Relaxed point defects in Cu2InBSe4 (I-4)

Each is one defect in a periodic cell, named by the atoms that it adds and removes. Nearby atoms may have rearranged, and its site needn't be the most stable one. Unless it was free, the lattice is the bulk crystal's, which may come from another functional.

One Se vacancy (B8Cu16In8Se31), relaxed in r2SCAN:
63
Lattice="-11.0263 0 0 0 -11.0263 0 5.5131 5.5131 10.8348" pbc="T T T"
In -2.769 -8.295 0.049
In -8.214 -8.18 0.013
In -8.296 -2.831 0.037
Cu -5.432 -0.017 0.018
Cu -0.044 -5.497 0.085
Se -3.978 -1.312 1.375
Se -6.942 -9.903 1.5
Se -6.899 -4.461 1.47
Se -9.59 -1.135 1.513
Se -1.457 -9.93 1.558
Se -9.588 -6.637 1.583
Se -4.071 -6.619 1.559
Se -1.467 -4.333 1.596
Cu -5.495 -2.777 2.587
B -2.797 -0.109 2.633
Cu -5.538 -8.271 2.703
Cu -0.041 -8.262 2.735
B -8.24 -5.49 2.709
B -2.716 -5.512 2.734
Cu 0.008 -2.736 2.722
B -8.261 -0.012 2.678
Se -7.114 -1.333 3.832
Se -3.951 1.239 3.828
Se 1.631 1.32 3.842
Se -7.135 -6.821 3.909
Se -1.642 -6.849 3.943
Se -3.901 -4.198 3.889
Se 1.67 -4.141 3.887
Se -1.641 -1.341 3.889
In -5.514 -5.487 5.442
In -0.009 -5.417 5.365
Cu -2.795 -2.761 5.444
In -5.58 0.002 5.447
In 0.005 0.015 5.366
Cu -2.893 2.708 5.387
Cu 2.74 2.737 5.425
Cu 2.775 -2.672 5.474
Se 1.234 -7.131 6.948
Se -4.262 -7.157 6.994
Se -6.845 -3.892 7.006
Se -1.304 -3.843 6.988
Se -4.221 -1.611 6.993
Se 1.348 -1.496 7.026
Se -6.938 1.587 7.044
Se -1.382 1.607 6.958
B -0.395 3.103 7.771
Cu -2.831 -5.462 8.138
B 0.021 -2.689 8.138
Cu 2.771 -5.538 8.217
B -5.526 -2.755 8.173
Cu -2.808 -0.03 8.23
B -5.608 2.771 8.176
Cu 2.595 0.142 8.477
Se 1.131 -4.047 9.29
Se -1.001 -1.307 9.335
Se -4.437 1.433 9.325
Se -1.187 4.093 9.291
Se -4.379 -4.049 9.359
Se 4.371 -1.454 9.363
Se 4.224 3.928 9.399
Cu 0.824 0.03 10.325
In 2.464 2.074 10.44
Cu 5.431 5.458 10.794
